Relaxed surfaces of SiC (P63mc)

Miller indices refer to the conventional cell with roughly a = 3.1 Å, c = 5.0 Å. A slab's termination, or an adsorbate's site, needn't be the most stable one. Unless it was free, the lattice is the bulk crystal's, which may come from another functional.

A (10-10) slab (12 C and 12 Si atoms), relaxed in r2SCAN+rVV10:
24
Lattice="3.0724 0 0 0 5.0438 0 0 0 27.9108" pbc="T T F"
C 1.536 1.831 6.949
Si 1.536 0.111 7.102
Si 0 2.471 7.675
C 0 4.359 7.711
Si 0 0.022 9.54
C 0 1.905 9.526
Si 1.536 2.518 10.402
C 1.536 4.419 10.4
Si 1.536 0.01 12.183
C 1.536 1.903 12.188
Si 0 2.528 13.07
C 0 4.424 13.063
Si 0 0.006 14.841
C 0 1.902 14.848
Si 1.536 2.532 15.728
C 1.536 4.425 15.723
C 1.536 1.897 17.51
Si 1.536 5.04 17.509
Si 0 2.544 18.371
C 0 4.427 18.385
C 0 1.837 20.2
Si 0 4.993 20.235
Si 1.536 2.633 20.808
C 1.536 4.353 20.962

A (21-30) slab (22 C and 22 Si atoms), relaxed in r2SCAN+rVV10:
44
Lattice="5.0438 0 0 0 8.1288 0 0 0 24.112" pbc="T T F"
C 1.814 6.36 6.889
Si 0.088 6.242 7.079
C 4.336 4.658 7.228
Si 2.605 4.843 7.373
C 1.844 1.139 7.942
Si 0.12 1.087 8.102
Si 2.485 7.577 8.106
C 4.374 7.564 8.13
Si 5.03 4.044 8.824
C 1.873 4.036 8.864
Si 2.505 2.305 9.172
C 4.391 2.325 9.208
Si 0.017 6.951 9.882
C 1.909 6.963 9.866
Si 2.527 5.227 10.213
C 4.423 5.21 10.203
Si 0.015 1.742 10.9
C 1.904 1.75 10.891
Si 2.523 0.002 11.207
C 4.424 8.127 11.209
Si 0.005 4.647 11.884
C 1.899 4.639 11.887
Si 2.527 2.901 12.228
C 4.421 2.909 12.225
Si 0.001 7.546 12.905
C 1.902 7.55 12.903
Si 2.537 5.806 13.212
C 4.426 5.798 13.221
Si 0.005 2.321 13.899
C 1.901 2.338 13.909
Si 2.539 0.597 14.23
C 4.431 0.585 14.246
C 1.869 5.223 14.904
Si 5.027 5.243 14.94
C 4.395 3.512 15.248
Si 2.508 3.505 15.288
Si 2.641 6.461 16.01
C 1.852 8.113 15.982
Si 5.006 8.1 16.006
C 4.366 6.409 16.17
Si 0.083 2.706 16.739
C 1.814 2.89 16.884
Si 2.61 1.307 17.033
C 4.336 1.188 17.223

A (11-20) slab (14 C and 14 Si atoms), relaxed in r2SCAN+rVV10:
28
Lattice="5.0438 0 0 0 5.3215 0 0 0 22.9372" pbc="T T F"
C 4.343 1.793 6.892
C 1.821 3.528 6.892
Si 2.611 1.943 7.066
Si 0.09 3.379 7.066
Si 5.031 0.884 8.347
Si 2.509 4.438 8.347
C 1.875 0.871 8.38
C 4.397 4.45 8.38
Si 2.53 1.78 9.938
C 4.425 1.765 9.929
Si 0.008 3.542 9.938
C 1.903 3.556 9.929
Si 0.002 0.889 11.469
C 1.898 0.885 11.469
Si 2.524 4.433 11.469
C 4.42 4.436 11.469
Si 2.53 1.78 12.999
C 4.425 1.765 13.008
Si 0.008 3.542 12.999
C 1.903 3.556 13.008
C 1.875 0.871 14.557
Si 5.031 0.884 14.59
Si 2.509 4.438 14.59
C 4.397 4.45 14.557
Si 2.611 1.943 15.871
Si 0.09 3.379 15.871
C 4.343 1.793 16.045
C 1.821 3.528 16.045

A (10-10) slab (16 C and 16 Si atoms), relaxed in r2SCAN+rVV10 with the first 8 atoms held:
32
Lattice="3.0724 0 0 0 5.0438 0 0 0 33.2323" pbc="T T F"
Si 0 0 14.842
C 0 1.895 14.842
Si 1.536 2.522 15.729
C 1.536 4.417 15.729
Si 1.536 0 17.503
C 1.536 1.895 17.503
Si 0 2.522 18.39
C 0 4.417 18.39
C 1.536 1.824 6.948
Si 1.536 0.105 7.102
Si 0 2.464 7.674
C 0 4.352 7.711
Si 0 0.014 9.541
C 0 1.898 9.525
Si 1.536 2.51 10.4
C 1.536 4.412 10.402
Si 1.536 0.002 12.184
C 1.536 1.895 12.185
Si 0 2.519 13.067
C 0 4.415 13.066
C 0 1.893 20.167
Si 0 5.041 20.165
Si 1.536 2.524 21.048
C 1.536 4.417 21.047
C 1.536 1.89 22.831
Si 1.536 5.032 22.832
Si 0 2.536 23.692
C 0 4.42 23.708
C 0 1.83 25.521
Si 0 4.986 25.558
Si 1.536 2.627 26.13
C 1.536 4.346 26.284
